Relaxed surfaces of AuFr2 (P-3m1)

Miller indices refer to the conventional cell with roughly a = 5.2 Å, c = 8.8 Å. A slab's termination, or an adsorbate's site, needn't be the most stable one. Unless it was free, the lattice is the bulk crystal's, which may come from another functional.

A (0001) slab (2 Au and 4 Fr atoms), relaxed in r2SCAN+rVV10:
6
Lattice="5.0908 0 0 -2.5454 4.4087 0 0 0 29.2407" pbc="T T F"
Fr 2.545 1.47 8.458
Au 0 0 10.418
Fr 0 2.939 12.436
Fr 2.545 1.47 16.805
Au 0 0 18.823
Fr 0 2.939 20.782

A (01-13) slab (7 Au and 14 Fr atoms), relaxed in r2SCAN+rVV10:
21
Lattice="5.0908 0 0 -2.5454 15.7391 0 0 0 32.8147" pbc="T T F"
Fr 2.546 2.168 8.366
Au 2.546 15.68 9.263
Fr 0.001 13.232 9.888
Fr 0.001 6.059 10.72
Au 2.547 3.707 11.554
Fr 0.002 1.338 12.532
Fr 2.546 9.728 13.154
Au 0.001 7.37 13.988
Fr 2.546 5.043 14.885
Fr 0 13.457 15.533
Au 2.545 11.115 16.407
Fr 0 8.772 17.282
Fr -0.001 1.447 17.929
Au -0.001 14.859 18.827
Fr 2.545 12.501 19.661
Fr 2.544 5.152 20.283
Au -0.001 2.783 21.261
Fr 2.544 0.431 22.094
Fr -0.001 8.997 22.927
Au 2.545 6.549 23.552
Fr -0.001 4.322 24.449

A (01-12) slab (5 Au and 10 Fr atoms), relaxed in r2SCAN+rVV10:
15
Lattice="5.0908 0 0 0 12.2692 0 0 0 29.8001" pbc="T T F"
Fr 2.545 2.508 8.305
Au 0 0.113 8.706
Fr 2.545 9.843 8.835
Fr 0 5.629 11.427
Au 2.545 3.13 11.778
Fr 0 0.649 12.229
Fr 2.545 8.805 14.514
Au 0 6.337 14.9
Fr 2.545 3.869 15.286
Fr 0 12.025 17.572
Au 2.545 9.543 18.023
Fr 0 7.045 18.373
Fr 2.545 2.831 20.965
Au 0 0.291 21.094
Fr 2.545 10.165 21.495
